Relaxed point defects in FeYBa2O6 (Fm-3m)

Each is one defect in a periodic cell, named by the atoms that it adds and removes. Nearby atoms may have rearranged, and its site needn't be the most stable one. Unless it was free, the lattice is the bulk crystal's, which may come from another functional.

One O vacancy (Ba16Fe8O47Y8, net moment 1.2 μB), relaxed in r2SCAN+U:
79
Lattice="-8.2015 0 -8.2015 0 -8.2015 8.2015 -8.2015 8.2015 0" pbc="T T T"
O -7.205 -0.006 -6.331
O -11.47 4.094 -6.275
Ba -9.454 2.046 -6.135
Ba -13.509 6.076 -6.065
O -7.381 -2.229 -4.08
Fe -11.49 -0.006 -4.084
O -9.589 -0.006 -4.076
Y -7.372 -0.006 -4.09
O -5.165 -0.006 -4.057
O -11.47 1.879 -4.081
O -7.381 2.218 -4.08
Fe -15.586 4.095 -4.08
O -13.699 4.095 -4.08
Y -11.465 4.095 -4.08
O -9.251 4.095 -4.079
O -11.47 6.312 -4.078
O -7.382 -4.108 -2.205
O -3.283 -0.005 -2.181
O -7.381 4.096 -2.205
O -11.552 -0.006 -2.147
Ba -13.509 2.114 -2.096
Ba -9.419 -2.07 -2.038
Ba -5.326 -2.055 -2.024
Ba -5.326 2.043 -2.023
Ba -9.418 2.059 -2.039
Ba -9.454 6.145 -2.025
O -7.377 -0.006 -1.861
O -11.47 4.097 -1.885
O -7.2 -6.363 0.021
Fe -11.49 -4.109 0.021
O -9.573 -4.105 0.021
Y -7.372 -4.117 0.021
O -5.181 -4.083 0.021
O -11.55 -2.179 0.021
O -3.283 -2.212 0.021
O -7.379 -1.884 0.021
Fe -15.667 -0.006 0.021
Y -11.332 -0.006 0.021
O -9.253 -0.005 0.021
Fe -7.359 -0.006 0.021
O -5.526 -0.006 0.021
Y -3.307 -0.006 0.021
O -1.151 -0.006 0.021
O -7.378 1.872 0.021
O -11.551 2.167 0.021
O -3.284 2.201 0.021
Fe -11.49 4.098 0.021
O -9.572 4.094 0.021
Y -7.371 4.106 0.021
O -5.181 4.072 0.021
O -7.198 6.351 0.021
O -3.268 -4.105 1.926
O -7.377 -0.006 1.902
Ba -5.307 -6.087 2.137
Ba -9.419 -2.07 2.08
Ba -5.326 -2.055 2.065
Ba -1.252 -2.057 2.067
Ba -5.326 2.043 2.065
Ba -9.418 2.059 2.08
O -7.382 -4.108 2.247
O -11.552 -0.006 2.188
O -3.283 -0.005 2.222
O -7.381 4.096 2.247
O -3.269 -6.323 4.123
Fe -7.385 -4.106 4.121
O -5.497 -4.106 4.121
Y -3.263 -4.106 4.122
O -1.049 -4.106 4.121
O -7.381 -2.229 4.122
O -3.269 -1.89 4.119
Fe -11.49 -0.006 4.126
O -9.589 -0.006 4.117
Y -7.372 -0.006 4.132
O -5.165 -0.006 4.098
O -7.381 2.218 4.122
Ba -5.307 -2.125 6.107
Ba -1.252 -6.156 6.176
O -3.268 -4.108 6.316
O -7.205 -0.006 6.373
